Relaxed crystal structures

AgCuCdSnSe4 (I-4), relaxed in r2SCAN:
{"group": "I-4", "cell": {"a": 6.011, "c": 11.611}, "sites": [["Ag", "2a", 0, 0, 0], ["Sn", "2b", 0, 0, 0.5], ["Cu", "2c", 0, 0.5, 0.25], ["Cd", "2d", 0, 0.5, 0.75], ["Se", "8g", 0.2382, 0.2737, 0.1306]]}
